Relaxed surfaces of Ho4TeSe3 (P63/mmc)

Miller indices refer to the conventional cell with roughly a = 4.1 Å, c = 27.6 Å. A slab's termination, or an adsorbate's site, needn't be the most stable one. Unless it was free, the lattice is the bulk crystal's, which may come from another functional.

A (0001) slab (16 Ho, 12 Se and 4 Te atoms), relaxed in r2SCAN:
32
Lattice="4.0725 0 0 0 7.0538 0 0 0 42.6358" pbc="T T F"
Te 2.036 5.801 7.729
Ho 0 0.004 9.524
Ho 2.036 3.529 9.641
Se 2.036 1.15 11.219
Se 0 4.741 11.229
Ho 0 2.332 12.796
Ho 2.036 5.908 12.837
Se 0 0.014 14.523
Se 2.036 3.523 14.489
Ho 2.036 1.193 16.217
Ho 0 4.691 16.202
Se 0 2.358 17.766
Se 2.036 5.882 17.754
Ho 0 0.013 19.319
Ho 2.036 3.529 19.317
Te 2.036 1.182 21.321
Te 0 4.709 21.314
Ho 0 0.002 23.319
Ho 2.036 3.54 23.317
Se 0 2.355 24.882
Se 2.036 5.884 24.87
Ho 2.036 1.164 26.434
Ho 0 4.72 26.419
Se 2.036 3.541 28.113
Se 0 7.05 28.147
Ho 0 2.381 29.799
Ho 2.036 5.859 29.839
Se 2.036 1.214 31.407
Se 0 4.677 31.417
Ho 0 0.002 32.995
Ho 2.036 3.531 33.111
Te 0 2.274 34.907

A (10-11) slab (24 Ho, 18 Se and 6 Te atoms), relaxed in r2SCAN with the first 27 atoms held:
48
Lattice="4.0725 0 0 2.0363 27.5228 0 0 0 29.9143" pbc="T T F"
Ho 4.073 17.407 12.076
Ho 2.036 10.769 12.404
Se 4.073 2.03 12.46
Ho 4.073 21.391 12.591
Se 2.036 15.716 13.043
Se 4.073 26.167 13.208
Se 4.073 9.095 13.373
Ho 2.036 3.42 13.825
Ho 4.073 14.042 14.012
Se 2.036 22.781 13.956
Ho 2.036 7.404 14.34
Ho 4.073 0.205 14.595
Te 4.073 19.098 14.666
Se 2.036 12.18 14.957
Te 4.073 5.261 15.249
Ho 4.073 24.154 15.319
Ho 2.036 16.955 15.574
Ho 4.073 10.317 15.902
Se 2.036 1.578 15.958
Ho 2.036 20.94 16.089
Se 4.073 15.264 16.541
Se 2.036 25.715 16.706
Se 2.036 8.643 16.871
Ho 4.073 2.968 17.323
Ho 2.036 13.59 17.51
Se 4.073 22.329 17.454
Ho 4.073 6.952 17.838
Te 4.073 19.893 7.645
Ho 2.036 17.928 8.871
Ho 2.036 21.567 9.251
Se 4.073 16.003 9.419
Se 2.036 26.703 9.823
Se 4.073 23.224 10.3
Ho 2.036 14.448 10.679
Ho 2.036 0.412 11.186
Se 4.073 12.466 11.267
Te 2.036 19.52 11.327
Ho 2.036 24.587 11.736
Ho 4.073 27.254 18.087
Te 2.036 4.833 18.579
Se 4.073 11.887 18.649
Ho 2.036 23.899 18.661
Ho 2.036 9.898 19.242
Se 4.073 1.044 19.599
Se 4.073 8.338 20.501
Ho 2.036 2.743 20.615
Ho 2.036 6.406 21.039
Te 4.073 4.417 22.233

A (10-16) slab (32 Ho, 24 Se and 8 Te atoms), relaxed in r2SCAN:
64
Lattice="4.0725 0 0 0 34.538 0 0 0 25.841" pbc="T T F"
Se 2.036 18.085 7.682
Se 2.036 0.277 8.247
Ho 0 24.556 8.236
Te 2.036 30.628 8.179
Se 2.036 4.203 8.502
Se 2.036 8.167 8.491
Ho 0 32.851 8.711
Te 2.036 12.466 8.761
Ho 2.036 15.557 8.801
Ho 0 2.174 8.9
Ho 0 10.093 8.95
Se 0 21.757 8.851
Ho 0 6.229 9.008
Ho 2.036 27.558 8.991
Ho 0 18.93 9.38
Se 2.036 24.922 10.054
Se 0 16.263 10.495
Ho 2.036 22.244 10.79
Ho 0 13.428 10.97
Ho 2.036 0.15 11.164
Te 0 28.463 11.176
Ho 2.036 30.769 11.228
Ho 2.036 4.146 11.422
Ho 2.036 8.089 11.449
Se 2.036 19.425 11.491
Se 0 32.709 11.499
Se 0 2.132 11.688
Se 0 6.116 11.763
Te 0 10.401 11.843
Ho 0 25.487 11.844
Ho 2.036 16.584 12.355
Se 0 22.806 12.785
Se 2.036 13.855 13.056
Ho 0 20.078 13.486
Ho 2.036 11.175 13.997
Te 2.036 26.261 13.998
Se 2.036 30.545 14.078
Se 2.036 34.53 14.153
Se 2.036 3.953 14.342
Se 0 17.237 14.35
Ho 0 28.572 14.392
Ho 0 32.516 14.419
Ho 0 5.892 14.613
Ho 0 1.974 14.677
Te 2.036 8.198 14.665
Ho 2.036 23.234 14.871
Ho 0 14.418 15.051
Se 2.036 20.398 15.346
Se 0 11.74 15.787
Ho 2.036 17.732 16.461
Ho 2.036 30.433 16.833
Ho 0 9.104 16.85
Ho 2.036 26.569 16.891
Ho 2.036 34.487 16.941
Se 2.036 14.904 16.99
Ho 0 21.104 17.04
Ho 2.036 3.81 17.13
Te 0 24.196 17.08
Se 0 28.495 17.35
Se 0 32.459 17.339
Se 0 1.847 17.594
Ho 2.036 12.106 17.605
Te 0 6.033 17.662
Se 0 18.577 18.159

A (10-18) slab (40 Ho, 30 Se and 10 Te atoms), relaxed in r2SCAN with the first 30 atoms held:
80
Lattice="4.0725 0 0 0 39.2577 0 0 0 28.4187" pbc="T T F"
Ho 2.036 11.535 12.18
Ho 0 26.228 12.151
Se 0 13.447 12.467
Te 2.036 38.088 12.575
Se 0 23.47 12.682
Ho 2.036 15.372 12.766
Ho 2.036 35.001 12.766
Ho 0 1.072 13.201
Ho 0 20.701 13.201
Se 2.036 32.231 13.284
Te 0 17.614 13.392
Se 2.036 2.997 13.5
Ho 0 4.909 13.786
Ho 2.036 29.473 13.815
Se 2.036 6.955 14.209
Se 2.036 26.583 14.209
Ho 0 9 14.633
Ho 2.036 23.693 14.604
Se 2.036 10.912 14.919
Te 0 35.553 15.027
Se 2.036 20.936 15.135
Ho 0 12.837 15.218
Ho 0 32.466 15.218
Ho 2.036 18.166 15.653
Se 0 29.696 15.736
Ho 2.036 37.795 15.653
Te 2.036 15.079 15.844
Se 0 0.462 15.952
Ho 2.036 2.374 16.238
Ho 0 26.939 16.267
Te 2.036 3.93 7.589
Ho 2.036 0.741 8.017
Se 2.036 8.108 8.329
Se 2.036 37.207 8.304
Ho 0 6.06 8.411
Ho 2.036 34.446 9.122
Ho 0 9.924 9.188
Se 2.036 11.996 9.188
Se 2.036 31.579 9.246
Se 2.036 15.986 9.797
Ho 0 13.996 9.852
Ho 2.036 28.859 10.033
Se 2.036 26.035 10.145
Te 0 1.358 10.151
Ho 0 37.501 10.275
Ho 0 17.824 10.504
Ho 2.036 3.64 10.636
Te 2.036 20.214 10.772
Ho 2.036 23.33 10.892
Se 0 34.758 10.884
Se 0 5.539 11.09
Ho 2.036 7.511 11.224
Ho 0 31.974 11.252
Se 0 29.119 11.845
Se 0 9.476 11.869
Se 0 4.433 16.549
Se 0 24.047 16.574
Ho 2.036 6.398 17.194
Ho 0 21.193 17.167
Se 0 8.37 17.329
Se 0 18.409 17.535
Ho 2.036 29.836 17.527
Te 2.036 32.953 17.647
Ho 2.036 10.269 17.782
Ho 0 35.343 17.915
Ho 0 15.666 18.144
Te 0 12.551 18.268
Se 2.036 27.132 18.273
Ho 2.036 24.307 18.385
Se 2.036 37.181 18.621
Ho 0 39.17 18.566
Se 2.036 1.913 19.23
Ho 0 3.985 19.231
Se 2.036 21.588 19.173
Ho 2.036 18.72 19.297
Ho 0 7.849 20.008
Se 2.036 5.801 20.089
Se 2.036 15.96 20.114
Ho 2.036 13.168 20.402
Te 2.036 9.979 20.829

A (20-23) slab (48 Ho, 36 Se and 12 Te atoms), relaxed in r2SCAN with the first 61 atoms held:
96
Lattice="4.0725 0 0 2.0363 55.6076 0 0 0 30.6326" pbc="T T F"
Ho 4.073 16.784 11.904
Ho 4.073 41.443 11.894
Ho 2.036 23.984 12.102
Se 2.036 50.168 12.387
Se 4.073 8.407 12.676
Ho 4.073 20.728 12.669
Se 2.036 39.525 12.719
Ho 2.036 2.714 12.77
Se 2.036 15.035 12.763
Te 4.073 46.448 12.864
Se 2.036 28.881 13.052
Ho 2.036 55.065 13.336
Ho 2.036 6.658 13.535
Ho 4.073 37.606 13.545
Ho 4.073 13.304 13.625
Se 4.073 25.455 13.585
Ho 2.036 44.252 13.636
Ho 4.073 51.452 13.834
Se 2.036 22.029 14.119
Te 4.073 4.462 14.306
Se 2.036 35.875 14.407
Ho 2.036 48.196 14.4
Se 2.036 11.385 14.451
Ho 4.073 30.182 14.501
Se 4.073 42.503 14.494
Te 4.073 18.308 14.595
Se 2.036 0.742 14.783
Ho 2.036 26.926 15.068
Ho 4.073 9.467 15.276
Ho 4.073 34.126 15.266
Se 2.036 52.923 15.316
Ho 2.036 16.112 15.367
Ho 2.036 40.772 15.356
Ho 4.073 23.313 15.565
Se 4.073 49.497 15.85
Te 2.036 31.931 16.038
Se 2.036 7.736 16.138
Ho 2.036 20.057 16.131
Ho 4.073 2.043 16.233
Se 4.073 14.364 16.226
Se 4.073 38.854 16.182
Te 2.036 45.777 16.326
Se 4.073 28.21 16.514
Ho 4.073 54.394 16.799
Ho 4.073 5.987 16.997
Se 2.036 24.784 17.048
Ho 2.036 36.935 17.008
Ho 2.036 12.633 17.087
Ho 4.073 43.581 17.098
Ho 2.036 50.781 17.296
Se 4.073 21.358 17.581
Te 2.036 3.791 17.769
Se 4.073 10.714 17.913
Se 4.073 35.204 17.87
Ho 4.073 47.525 17.863
Ho 2.036 29.511 17.964
Se 2.036 41.832 17.957
Se 4.073 0.071 18.245
Ho 4.073 26.255 18.53
Ho 2.036 8.796 18.739
Ho 2.036 33.455 18.728
Te 4.073 19.581 7.654
Ho 2.036 17.527 8.735
Se 4.073 50.92 8.998
Se 4.073 15.572 9.145
Te 2.036 47.026 9.274
Ho 2.036 21.138 9.372
Ho 4.073 55.518 10.154
Ho 2.036 13.958 10.316
Se 2.036 26.188 10.256
Ho 4.073 45.018 10.346
Ho 2.036 52.217 10.322
Se 4.073 22.724 10.538
Se 4.073 11.956 10.838
Se 2.036 43.069 10.809
Ho 4.073 48.817 10.796
Se 4.073 1.564 11.201
Te 2.036 18.942 11.293
Ho 4.073 27.344 11.675
Ho 2.036 10.303 12.012
Se 4.073 53.525 11.986
Ho 4.073 39.934 18.62
Se 4.073 52.185 18.565
Ho 2.036 22.849 18.882
Te 4.073 31.296 19.333
Ho 2.036 1.552 19.588
Se 4.073 7.158 19.835
Se 2.036 38.28 19.793
Se 2.036 27.455 20.119
Ho 2.036 5.207 20.294
Ho 4.073 36.275 20.318
Ho 4.073 29.084 21.239
Te 4.073 3.111 21.316
Se 2.036 34.661 21.485
Ho 4.073 32.706 21.891
Te 2.036 30.645 22.96

A (10-12) slab (24 Ho, 18 Se and 6 Te atoms), relaxed in r2SCAN with the first 24 atoms held:
48
Lattice="4.0725 0 0 0 28.1925 0 0 0 28.1077" pbc="T T F"
Ho 2.036 2.015 11.967
Ho 0 16.111 11.967
Se 0 7.703 12.223
Ho 0 26.922 12.333
Ho 2.036 23.286 12.607
Se 2.036 14.313 12.717
Ho 2.036 5.905 12.973
Ho 0 20.001 12.973
Ho 0 12.532 13.471
Te 0 3.665 13.608
Se 2.036 28.115 13.855
Se 2.036 10.567 14.177
Se 0 24.663 14.177
Se 2.036 21.21 14.499
Te 0 17.468 14.746
Ho 0 8.601 14.884
Ho 0 1.132 15.382
Ho 2.036 15.228 15.382
Se 2.036 6.82 15.638
Ho 2.036 26.04 15.748
Ho 0 22.403 16.022
Se 0 13.43 16.132
Ho 0 5.022 16.387
Ho 2.036 19.118 16.387
Se 2.036 23.042 7.707
Te 0 19.066 7.777
Ho 2.036 17.026 8.802
Se 0 15.056 9.145
Ho 0 24.262 9.109
Ho 2.036 27.568 9.182
Ho 2.036 20.804 9.346
Ho 2.036 13.381 10.22
Se 0 0.963 10.33
Se 0 11.351 10.601
Se 2.036 25.457 10.878
Se 0 22.057 10.971
Te 2.036 18.362 11.387
Ho 2.036 9.636 11.7
Ho 2.036 11.493 16.655
Te 2.036 2.832 16.868
Se 2.036 23.725 17.371
Se 0 27.219 17.394
Se 0 9.781 17.754
Ho 2.036 7.752 18.138
Ho 2.036 0.535 18.667
Se 0 6.072 19.209
Ho 2.036 4.094 19.506
Te 0 1.987 20.474

A (10-15) slab (32 Ho, 24 Se and 8 Te atoms), relaxed in r2SCAN with the first 28 atoms held:
64
Lattice="4.0725 0 0 2.0363 32.4968 0 0 0 26.8403" pbc="T T F"
Se 4.073 1.464 11.415
Ho 4.073 27.857 11.671
Ho 4.073 19.336 11.764
Se 2.036 17.393 11.909
Te 2.036 21.661 11.867
Se 2.036 13.378 12.114
Ho 4.073 15.465 12.063
Ho 4.073 11.29 12.164
Se 2.036 9.362 12.319
Te 2.036 5.094 12.361
Ho 4.073 7.419 12.463
Ho 2.036 31.395 12.557
Se 4.073 25.291 12.812
Ho 2.036 2.131 13.245
Se 2.036 28.669 13.595
Ho 4.073 22.711 13.944
Se 4.073 32.047 14.378
Ho 2.036 25.943 14.633
Ho 2.036 17.422 14.727
Te 4.073 19.747 14.829
Se 4.073 15.479 14.871
Ho 2.036 13.552 15.025
Ho 2.036 9.376 15.127
Se 4.073 11.464 15.076
Te 4.073 3.18 15.323
Se 4.073 7.448 15.281
Ho 2.036 5.505 15.426
Ho 4.073 29.481 15.519
Se 2.036 32.238 7.743
Ho 4.073 26.698 8.095
Se 2.036 3.346 8.532
Se 4.073 19.26 8.727
Te 4.073 23.589 8.695
Ho 2.036 29.69 8.775
Se 4.073 15.269 9.026
Ho 2.036 21.201 9.007
Se 4.073 11.31 9.168
Ho 2.036 17.356 9.229
Te 4.073 7.157 9.337
Ho 2.036 0.689 9.361
Ho 2.036 13.256 9.438
Ho 2.036 9.351 9.616
Se 2.036 27.118 9.931
Ho 4.073 4.138 10.149
Se 4.073 30.554 10.681
Ho 2.036 24.53 10.907
Se 2.036 23.34 15.807
Ho 4.073 0.3 16.249
Se 4.073 26.809 16.466
Ho 2.036 20.721 17.083
Se 2.036 30.193 17.277
Ho 4.073 15.491 17.574
Ho 4.073 24.155 17.592
Ho 4.073 11.579 17.752
Te 2.036 17.692 17.861
Ho 4.073 7.466 17.963
Se 2.036 13.529 18.021
Ho 4.073 3.599 18.188
Se 2.036 9.561 18.163
Ho 2.036 27.578 18.356
Te 2.036 1.201 18.489
Se 2.036 5.553 18.46
Se 4.073 21.608 18.698
Ho 4.073 30.508 19.147

A (10-15) slab (32 Ho, 24 Se and 8 Te atoms), relaxed in r2SCAN with the first 27 atoms held:
64
Lattice="4.0725 0 0 2.0363 32.4968 0 0 0 27.6229" pbc="T T F"
Te 2.036 14.006 11.517
Se 2.036 9.738 11.559
Ho 4.073 7.81 11.713
Ho 4.073 3.634 11.815
Se 2.036 5.722 11.764
Se 2.036 1.706 11.969
Te 4.073 29.935 12.011
Ho 2.036 32.26 12.114
Ho 2.036 23.739 12.207
Se 4.073 17.636 12.463
Ho 4.073 26.972 12.896
Se 2.036 21.013 13.245
Ho 4.073 15.055 13.595
Se 4.073 24.391 14.028
Ho 2.036 18.288 14.284
Ho 2.036 9.766 14.377
Se 4.073 7.824 14.522
Te 4.073 12.092 14.48
Se 4.073 3.808 14.727
Ho 2.036 5.896 14.676
Ho 2.036 1.72 14.777
Se 2.036 32.289 14.932
Te 2.036 28.021 14.973
Ho 4.073 30.346 15.076
Ho 4.073 21.825 15.17
Se 2.036 15.722 15.425
Ho 2.036 25.058 15.858
Ho 4.073 19.184 7.733
Se 4.073 11.616 8.292
Te 4.073 15.988 8.362
Ho 2.036 22.089 8.474
Ho 2.036 13.576 8.643
Se 4.073 7.604 8.683
Se 4.073 3.619 8.82
Ho 2.036 9.713 8.862
Te 2.036 31.916 8.982
Ho 2.036 5.578 9.09
Ho 2.036 1.645 9.265
Ho 4.073 25.644 9.274
Se 2.036 19.501 9.592
Ho 2.036 28.875 9.894
Se 4.073 22.963 10.338
Ho 2.036 16.891 10.603
Se 2.036 26.305 11.092
Ho 4.073 11.698 11.278
Ho 4.073 20.269 11.329
Se 4.073 19.121 16.231
Ho 2.036 13.026 16.683
Se 2.036 22.426 16.928
Ho 4.073 7.836 17.223
Ho 4.073 3.948 17.401
Te 2.036 10.026 17.502
Ho 4.073 16.444 17.471
Ho 2.036 32.365 17.611
Se 2.036 5.886 17.675
Se 2.036 1.943 17.815
Ho 2.036 28.545 17.817
Te 4.073 26.209 18.086
Se 4.073 30.471 18.113
Se 4.073 13.792 18.304
Ho 2.036 19.897 18.331
Ho 4.073 23.221 18.533
Se 2.036 17.278 19.117
Se 4.073 20.904 19.949

A (10-12) slab (24 Ho, 18 Se and 6 Te atoms), relaxed in r2SCAN with the first 28 atoms held:
48
Lattice="4.0725 0 0 0 28.1925 0 0 0 29.6346" pbc="T T F"
Se 0 0.805 11.967
Se 0 11.449 12.289
Se 2.036 25.545 12.289
Se 0 22.093 12.612
Te 2.036 18.35 12.859
Ho 2.036 9.484 12.996
Ho 2.036 2.015 13.494
Ho 0 16.111 13.494
Se 0 7.703 13.75
Ho 0 26.922 13.86
Ho 2.036 23.286 14.134
Se 2.036 14.313 14.244
Ho 2.036 5.905 14.499
Ho 0 20.001 14.499
Ho 0 12.532 14.998
Te 0 3.665 15.135
Se 2.036 28.115 15.382
Se 2.036 10.567 15.704
Se 0 24.663 15.704
Se 2.036 21.21 16.026
Te 0 17.468 16.273
Ho 0 8.601 16.411
Ho 0 1.132 16.909
Ho 2.036 15.228 16.909
Se 2.036 6.82 17.165
Ho 2.036 26.04 17.274
Ho 0 22.403 17.549
Se 0 13.43 17.659
Ho 0 21.654 8.166
Se 2.036 23.311 9.072
Te 0 18.937 9.251
Ho 2.036 16.901 10.342
Se 0 15.008 10.643
Ho 2.036 27.601 10.578
Ho 0 24.215 10.772
Ho 2.036 20.844 10.887
Ho 2.036 13.404 11.746
Ho 0 5.087 17.956
Ho 2.036 11.498 18.193
Te 2.036 2.859 18.383
Se 2.036 23.644 18.945
Se 0 27.193 18.919
Se 0 9.79 19.286
Ho 2.036 7.758 19.676
Ho 2.036 0.538 20.153
Se 0 6.09 20.774
Ho 2.036 4.103 21.032
Te 0 1.981 21.971

A (10-14) slab (32 Ho, 24 Se and 8 Te atoms), relaxed in r2SCAN:
64
Lattice="4.0725 0 0 0 30.726 0 0 0 29.1612" pbc="T T F"
Ho 0 19.588 8.107
Te 0 16.7 8.571
Ho 0 26.586 8.925
Se 0 12.57 9.059
Ho 2.036 14.498 9.223
Se 2.036 20.961 9.386
Se 0 8.749 9.698
Ho 2.036 10.791 9.905
Se 0 24.17 9.99
Se 0 4.889 10.092
Se 2.036 27.832 10.319
Ho 2.036 6.863 10.444
Ho 2.036 18.236 10.566
Te 0 0.804 10.735
Ho 2.036 3.054 10.88
Ho 0 21.606 11.193
Ho 2.036 25.242 11.734
Ho 0 13.086 11.984
Te 2.036 15.431 12.006
Ho 0 28.646 12.078
Se 0 19.084 12.524
Ho 0 9.19 12.592
Se 2.036 11.196 12.63
Ho 0 5.269 12.993
Se 2.036 22.597 13.057
Se 2.036 7.287 13.205
Se 0 26.153 13.472
Ho 0 1.428 13.701
Se 2.036 3.377 13.652
Ho 0 16.641 13.959
Te 2.036 29.868 14.062
Ho 2.036 19.954 14.353
Ho 0 23.685 14.808
Te 0 13.771 15.099
Ho 2.036 26.998 15.202
Se 0 9.536 15.51
Ho 2.036 11.485 15.46
Se 2.036 17.486 15.689
Se 0 5.626 15.956
Se 0 21.042 16.105
Ho 2.036 7.644 16.168
Se 0 1.717 16.531
Ho 2.036 3.723 16.569
Se 2.036 24.556 16.637
Ho 2.036 14.993 17.083
Te 0 28.208 17.155
Ho 2.036 30.553 17.177
Ho 0 18.397 17.428
Ho 2.036 22.033 17.968
Ho 0 9.859 18.281
Te 2.036 12.109 18.427
Ho 0 25.403 18.595
Ho 0 6.05 18.717
Se 0 15.807 18.842
Se 2.036 8.024 19.069
Se 2.036 19.469 19.171
Ho 0 2.122 19.256
Se 2.036 4.164 19.463
Se 0 22.678 19.775
Ho 0 29.141 19.938
Se 2.036 0.343 20.102
Ho 2.036 17.053 20.237
Te 2.036 26.939 20.59
Ho 2.036 24.052 21.054

A (10-14) slab (48 Ho, 36 Se and 12 Te atoms), relaxed in r2SCAN:
96
Lattice="4.0725 0 0 0 30.726 0 0 0 35.4275" pbc="T T F"
Ho 0 19.547 8.068
Te 0 16.675 8.591
Ho 0 26.539 8.837
Se 0 12.554 9.099
Ho 2.036 14.48 9.275
Se 2.036 20.925 9.336
Se 0 8.733 9.762
Ho 2.036 10.773 9.922
Se 0 24.131 9.927
Se 0 4.877 10.205
Se 2.036 27.777 10.236
Ho 2.036 6.853 10.509
Ho 2.036 18.223 10.565
Te 0 0.787 10.762
Ho 2.036 3.013 10.928
Ho 0 21.565 11.142
Ho 2.036 25.197 11.667
Ho 0 13.101 12.028
Ho 0 28.605 11.988
Te 2.036 15.442 12.051
Se 0 19.067 12.504
Se 2.036 11.189 12.606
Ho 0 9.2 12.688
Se 2.036 22.575 12.993
Ho 0 5.25 13.125
Se 2.036 7.262 13.234
Se 0 26.121 13.402
Se 2.036 3.322 13.646
Ho 0 1.365 13.792
Ho 0 16.673 14.018
Te 2.036 29.781 13.978
Ho 2.036 19.971 14.29
Ho 0 23.653 14.753
Te 0 13.818 15.131
Ho 2.036 26.919 15.164
Ho 2.036 11.521 15.35
Se 0 9.593 15.595
Se 2.036 17.573 15.722
Ho 2.036 7.699 16.044
Se 0 5.614 16.138
Se 0 21.016 16.105
Ho 2.036 3.559 16.433
Se 0 1.646 16.612
Se 2.036 24.454 16.56
Ho 2.036 30.484 16.978
Ho 2.036 15.103 17.07
Te 0 28.151 17.112
Ho 0 18.407 17.452
Ho 2.036 21.993 17.975
Te 2.036 12.249 18.316
Ho 0 9.916 18.449
Ho 0 25.297 18.358
Se 2.036 8.029 18.815
Se 0 15.946 18.868
Ho 0 6.115 18.994
Se 2.036 4.061 19.29
Se 2.036 19.384 19.322
Ho 0 1.975 19.383
Se 0 22.827 19.705
Se 2.036 0.081 19.833
Ho 0 28.879 20.078
Ho 0 13.481 20.264
Te 2.036 26.582 20.296
Ho 2.036 16.748 20.674
Ho 0 20.43 21.138
Te 0 10.619 21.45
Ho 2.036 23.727 21.409
Ho 2.036 8.31 21.636
Se 0 6.352 21.781
Se 2.036 14.279 22.025
Se 0 2.413 22.193
Ho 2.036 4.425 22.302
Se 0 17.826 22.434
Ho 2.036 0.475 22.74
Se 0 29.211 22.822
Se 2.036 21.334 22.924
Ho 2.036 11.795 23.439
Te 0 24.959 23.377
Ho 2.036 27.299 23.4
Ho 0 15.203 23.76
Ho 2.036 18.836 24.286
Ho 0 6.662 24.499
Te 2.036 8.888 24.665
Ho 0 2.821 24.919
Ho 0 22.177 24.862
Se 2.036 4.797 25.222
Se 0 12.623 25.192
Se 2.036 16.269 25.5
Ho 0 29.627 25.505
Se 2.036 0.942 25.665
Se 0 19.476 26.092
Ho 0 25.92 26.152
Se 2.036 27.846 26.328
Ho 2.036 13.862 26.591
Te 2.036 23.725 26.836
Ho 2.036 20.853 27.36

A (10-14) slab (32 Ho, 24 Se and 8 Te atoms), relaxed in r2SCAN:
64
Lattice="4.0725 0 0 0 30.726 0 0 0 27.332" pbc="T T F"
Ho 2.036 1.02 7.822
Te 2.036 21.749 7.82
Ho 0 3.888 7.929
Se 2.036 17.555 8.228
Ho 0 19.533 8.347
Se 0 25.559 8.56
Se 2.036 13.682 8.828
Ho 0 15.728 9.044
Se 2.036 29.14 8.994
Se 2.036 9.802 9.138
Ho 0 11.766 9.519
Se 0 1.723 9.573
Te 2.036 5.608 9.657
Ho 0 23.071 9.739
Ho 0 7.985 9.934
Ho 2.036 26.548 10.121
Ho 0 29.996 10.822
Ho 2.036 2.782 11.141
Ho 2.036 17.934 11.156
Te 0 20.267 11.176
Se 2.036 23.984 11.578
Ho 2.036 14.101 11.723
Se 0 16.079 11.784
Ho 2.036 10.104 12.054
Se 0 27.415 12.119
Se 0 12.145 12.287
Se 2.036 0.265 12.523
Ho 2.036 6.308 12.718
Se 0 8.244 12.712
Te 0 4.009 13.087
Ho 2.036 21.521 13.082
Ho 0 24.81 13.416
Ho 2.036 28.546 13.916
Te 2.036 18.62 14.245
Ho 0 1.109 14.25
Se 2.036 14.385 14.62
Ho 0 16.322 14.614
Se 0 22.364 14.809
Se 2.036 10.484 15.045
Se 2.036 25.94 15.213
Ho 0 12.526 15.278
Se 2.036 6.55 15.548
Ho 0 8.528 15.609
Se 0 29.371 15.754
Te 2.036 2.363 16.156
Ho 0 4.696 16.176
Ho 0 19.847 16.191
Ho 2.036 23.359 16.51
Ho 0 26.808 17.211
Ho 2.036 14.645 17.397
Ho 2.036 30.284 17.593
Te 0 17.021 17.675
Ho 2.036 10.863 17.813
Se 2.036 20.907 17.759
Se 0 12.827 18.194
Ho 2.036 6.901 18.288
Se 0 24.215 18.338
Se 0 8.947 18.504
Se 2.036 27.796 18.772
Ho 2.036 3.096 18.985
Se 0 5.075 19.104
Ho 2.036 18.741 19.403
Te 0 0.88 19.512
Ho 0 21.609 19.51

A (10-14) slab (48 Ho, 36 Se and 12 Te atoms), relaxed in r2SCAN:
96
Lattice="4.0725 0 0 0 30.726 0 0 0 33.5983" pbc="T T F"
Ho 2.036 1.007 7.796
Te 2.036 21.714 7.805
Ho 0 3.894 7.976
Se 2.036 17.532 8.235
Ho 0 19.511 8.372
Se 0 25.528 8.506
Se 2.036 13.649 8.867
Se 2.036 29.109 8.94
Ho 0 15.703 9.012
Se 2.036 9.772 9.251
Se 0 1.684 9.544
Ho 0 11.738 9.584
Te 2.036 5.587 9.727
Ho 0 23.055 9.707
Ho 0 7.951 10.003
Ho 2.036 26.513 10.063
Ho 0 29.958 10.759
Ho 2.036 2.735 11.103
Ho 2.036 17.945 11.169
Te 0 20.279 11.201
Se 2.036 23.964 11.546
Se 0 16.061 11.699
Ho 2.036 14.098 11.792
Se 0 27.38 12.057
Ho 2.036 10.101 12.177
Se 0 12.132 12.321
Se 2.036 0.203 12.504
Se 0 8.197 12.729
Ho 2.036 6.242 12.853
Te 0 3.937 13.062
Ho 2.036 21.553 13.134
Ho 0 24.799 13.385
Ho 2.036 28.446 13.879
Te 2.036 18.692 14.245
Ho 0 1.038 14.268
Ho 0 16.385 14.444
Se 2.036 14.458 14.691
Se 0 22.416 14.841
Se 2.036 10.485 15.217
Ho 0 12.573 15.155
Se 2.036 25.847 15.198
Ho 0 8.431 15.516
Se 0 29.298 15.631
Se 2.036 6.513 15.665
Ho 0 4.626 16.06
Te 2.036 2.293 16.187
Ho 0 19.954 16.198
Ho 2.036 23.265 16.559
Ho 0 26.851 17.039
Te 0 17.097 17.411
Ho 2.036 30.162 17.4
Ho 2.036 14.765 17.538
Se 0 12.877 17.934
Se 2.036 20.819 17.968
Ho 2.036 10.96 18.082
Ho 2.036 6.818 18.443
Se 0 8.906 18.382
Se 0 24.269 18.4
Se 2.036 27.701 18.757
Se 0 4.933 18.908
Ho 2.036 3.006 19.154
Ho 2.036 18.353 19.33
Te 0 0.698 19.353
Ho 0 21.67 19.719
Ho 2.036 25.318 20.214
Te 2.036 15.454 20.536
Ho 0 28.564 20.465
Ho 0 13.148 20.745
Se 2.036 11.193 20.87
Se 0 19.187 21.095
Se 2.036 7.258 21.278
Ho 0 9.29 21.422
Se 2.036 22.737 21.542
Ho 0 5.292 21.806
Se 2.036 3.33 21.899
Se 0 26.152 22.053
Ho 0 1.446 22.429
Te 2.036 29.837 22.397
Ho 0 16.655 22.495
Ho 2.036 20.159 22.839
Ho 0 23.603 23.535
Ho 2.036 11.44 23.595
Te 0 13.803 23.871
Ho 2.036 27.062 23.891
Ho 2.036 7.652 24.014
Se 2.036 17.707 24.054
Se 0 9.619 24.348
Ho 2.036 3.688 24.586
Se 0 5.741 24.732
Se 0 21.007 24.659
Se 2.036 24.589 25.093
Ho 2.036 30.606 25.226
Se 0 1.858 25.364
Ho 2.036 15.496 25.623
Ho 0 18.384 25.802
Te 0 28.403 25.794
